Relaxed crystal structures

SbTeI (C2/m), relaxed in PBE:
{"group": "C2/m", "cell": {"a": 15.061, "b": 4.302, "c": 9.823, "beta": 131.44}, "sites": [["Sb", "4i", 0.1301, 0, 0.2572], ["Te", "4i", 0.187, 0, 0.5988], ["I", "4i", 0.4301, 0, 0.1355]]}

RhSbTe (P213), relaxed in PBE:
{"group": "P2_13", "cell": {"a": 6.48}, "sites": [["Rh", "4a", 0.0016, 0.0016, 0.0016], ["Sb", "4a", 0.6273, 0.6273, 0.6273], ["Te", "4a", 0.373, 0.373, 0.373]]}

ScRhTe (F-43m), relaxed in PBE:
{"group": "F-43m", "cell": {"a": 6.311}, "sites": [["Sc", "4a", 0, 0, 0], ["Te", "4b", 0.5, 0.5, 0.5], ["Rh", "4c", 0.25, 0.25, 0.25]]}

YRhTe (F-43m), relaxed in PBE:
{"group": "F-43m", "cell": {"a": 6.532}, "sites": [["Y", "4a", 0, 0, 0], ["Te", "4b", 0.5, 0.5, 0.5], ["Rh", "4c", 0.25, 0.25, 0.25]]}

CoScTe (F-43m), relaxed in PBE:
{"group": "F-43m", "cell": {"a": 6.058}, "sites": [["Sc", "4a", 0, 0, 0], ["Te", "4b", 0.5, 0.5, 0.5], ["Co", "4c", 0.25, 0.25, 0.25]]}

ScIrTe (F-43m), relaxed in PBE:
{"group": "F-43m", "cell": {"a": 6.341}, "sites": [["Sc", "4a", 0, 0, 0], ["Te", "4b", 0.5, 0.5, 0.5], ["Ir", "4c", 0.25, 0.25, 0.25]]}

LaSbTe (Pnma), relaxed in PBE:
{"group": "Pnma", "cell": {"a": 19.403, "b": 4.42, "c": 4.439}, "sites": [["La", "4c", 0.1396, 0.25, 0.7393], ["Sb", "4c", 0.0011, 0.25, 0.2267], ["Te", "4c", 0.3137, 0.25, 0.7404]]}

MgPdTe (F-43m), relaxed in PBE:
{"group": "F-43m", "cell": {"a": 6.413}, "sites": [["Mg", "4a", 0, 0, 0], ["Te", "4b", 0.5, 0.5, 0.5], ["Pd", "4c", 0.25, 0.25, 0.25]]}

ScRhTe (Pnma), relaxed in PBE:
{"group": "Pnma", "cell": {"a": 6.845, "b": 4.315, "c": 8.032}, "sites": [["Sc", "4c", -0.0068, 0.25, 0.674], ["Rh", "4c", 0.2895, 0.25, 0.4212], ["Te", "4c", 0.1942, 0.25, 0.1091]]}
